Relaxed structures: Fm-3m SrF2(111) on R-3m RbHoO2(0001)

3 cells of SrF2(111) on 4 of RbHoO2(0001), with [11-2] along [1-210]; the film is strained by −2.5% and −2.5% in the plane and +2.4% along its normal. The learned potential PET-MAD placed the film on the substrate, for up to three pairs of terminations. DFT then relaxed up to 6 Å on each side of the interface, with the rest of the substrate held and the rest of the film rigid, and the same atoms of each slab alone.

The interface (36 F, 12 Ho, 24 O, 12 Rb and 18 Sr atoms), relaxed in r2SCAN+rVV10:
102
Lattice="-6.891 0 0 3.4455 -5.9678 0 0 0 53.76" pbc="T T F"
Rb -1.852 -3.061 6.619
Rb -3.575 -0.077 6.619
O -0.068 -4.015 8.459
O -1.791 -1.031 8.459
O -3.406 -3.952 8.568
O -5.129 -0.968 8.568
Ho 1.727 -4.968 9.56
Ho 0.004 -1.984 9.56
Ho -1.739 -4.98 9.705
Ho -3.462 -1.996 9.705
O 0.02 -5.952 10.833
O -1.703 -2.969 10.833
O 1.684 -3.003 10.781
O -0.039 -0.019 10.781
Rb -3.446 -3.979 12.882
Rb 0 -3.979 12.882
Rb -5.168 -0.995 12.882
Rb -1.723 -0.995 12.882
O -1.723 -4.973 14.982
O 1.723 -4.973 14.982
O -3.446 -1.989 14.982
O 0 -1.989 14.982
Ho -1.723 -2.984 16.12
Ho 1.723 -2.984 16.12
Ho -3.446 0 16.12
Ho 0 0 16.12
O -3.446 -3.979 17.257
O 0 -3.979 17.257
O -5.168 -0.995 17.257
O -1.723 -0.995 17.257
Rb -1.723 -4.973 19.357
Rb 1.723 -4.973 19.357
Rb -3.446 -1.989 19.357
Rb 0 -1.989 19.357
O -1.75 -3.005 21.428
O -3.475 -0.021 21.43
O -3.408 -5.953 21.484
O -5.133 -2.967 21.485
Ho 0.011 -3.976 22.52
Ho -1.711 -0.994 22.518
Ho -3.461 -3.992 22.668
Ho -5.183 -1.009 22.669
O 1.675 -5.005 23.656
O -0.05 -2.022 23.664
O -1.654 -4.938 23.776
O -3.377 -1.958 23.766
Rb 0.123 -5.9 25.529
Rb -1.609 -2.91 25.544
F -0.634 -4.696 28.283
F -4.054 -2.688 28.337
F -0.673 -0.74 28.323
Sr -2.946 -4.707 29.151
Sr 0.524 -2.702 29.16
Sr -2.935 -0.722 29.229
F 1.657 -4.691 30.072
F -1.775 -2.728 30.073
F -5.239 -0.709 30.072
F -2.939 -4.7 31.681
F 0.516 -2.707 31.683
F -2.934 -0.722 31.702
Sr 1.662 -4.694 32.579
Sr -1.783 -2.716 32.575
Sr -5.238 -0.718 32.58
F -0.638 -4.699 33.456
F -4.083 -2.709 33.456
F -0.638 -0.72 33.456
F 1.659 -4.698 35.107
F -1.787 -2.708 35.107
F -5.232 -0.719 35.107
Sr -0.638 -4.698 35.989
Sr -4.083 -2.709 35.989
Sr -0.638 -0.719 35.989
F -2.935 -4.699 36.87
F 0.511 -2.709 36.87
F -2.935 -0.72 36.87
F -0.638 -4.698 38.522
F -4.084 -2.708 38.522
F -0.638 -0.719 38.522
Sr -2.935 -4.698 39.403
Sr 0.511 -2.709 39.403
Sr -2.935 -0.719 39.403
F 1.659 -4.699 40.284
F -1.786 -2.709 40.284
F -5.232 -0.72 40.284
F -2.935 -4.698 41.936
F 0.51 -2.708 41.936
F -2.935 -0.719 41.936
Sr 1.655 -4.698 42.82
Sr -1.79 -2.708 42.82
Sr -5.236 -0.719 42.82
F -0.636 -4.697 43.706
F -4.082 -2.708 43.706
F -0.636 -0.719 43.706
F 1.659 -4.701 45.326
F -1.786 -2.711 45.326
F -5.232 -0.722 45.326
Sr -0.638 -4.702 46.218
Sr -4.083 -2.712 46.218
Sr -0.638 -0.723 46.218
F -2.933 -4.698 47.095
F 0.513 -2.709 47.095
F -2.933 -0.72 47.095

The strained slab of Fm-3m SrF2(111) alone (36 F and 18 Sr atoms), relaxed in r2SCAN+rVV10:
54
Lattice="-6.891 0 0 3.4455 -5.9678 0 0 0 32" pbc="T T F"
F -0.634 -4.706 6.6
F -4.08 -2.717 6.6
F -0.634 -0.727 6.6
Sr -2.931 -4.705 7.478
Sr 0.514 -2.716 7.478
Sr -2.932 -0.727 7.478
F 1.664 -4.705 8.37
F -1.782 -2.716 8.37
F -5.227 -0.727 8.37
F -2.932 -4.703 9.989
F 0.514 -2.714 9.989
F -2.932 -0.725 9.989
Sr 1.662 -4.703 10.876
Sr -1.783 -2.714 10.876
Sr -5.229 -0.724 10.876
F -0.635 -4.703 11.761
F -4.08 -2.713 11.761
F -0.635 -0.724 11.761
F 1.662 -4.702 13.413
F -1.784 -2.713 13.413
F -5.229 -0.723 13.413
Sr -0.635 -4.702 14.295
Sr -4.08 -2.713 14.295
Sr -0.634 -0.723 14.295
F -2.932 -4.703 15.176
F 0.514 -2.713 15.176
F -2.932 -0.724 15.176
F -0.635 -4.702 16.827
F -4.081 -2.713 16.827
F -0.635 -0.723 16.827
Sr -2.932 -4.702 17.709
Sr 0.514 -2.713 17.709
Sr -2.932 -0.723 17.709
F 1.662 -4.703 18.59
F -1.783 -2.713 18.59
F -5.229 -0.724 18.59
F -2.932 -4.702 20.241
F 0.513 -2.713 20.241
F -2.932 -0.723 20.241
Sr 1.658 -4.702 21.125
Sr -1.787 -2.712 21.125
Sr -5.233 -0.723 21.125
F -0.633 -4.701 22.012
F -4.078 -2.712 22.012
F -0.633 -0.723 22.012
F 1.663 -4.705 23.632
F -1.783 -2.715 23.632
F -5.229 -0.726 23.632
Sr -0.635 -4.705 24.524
Sr -4.08 -2.716 24.524
Sr -0.635 -0.727 24.524
F -2.929 -4.702 25.4
F 0.516 -2.713 25.4
F -2.929 -0.724 25.4
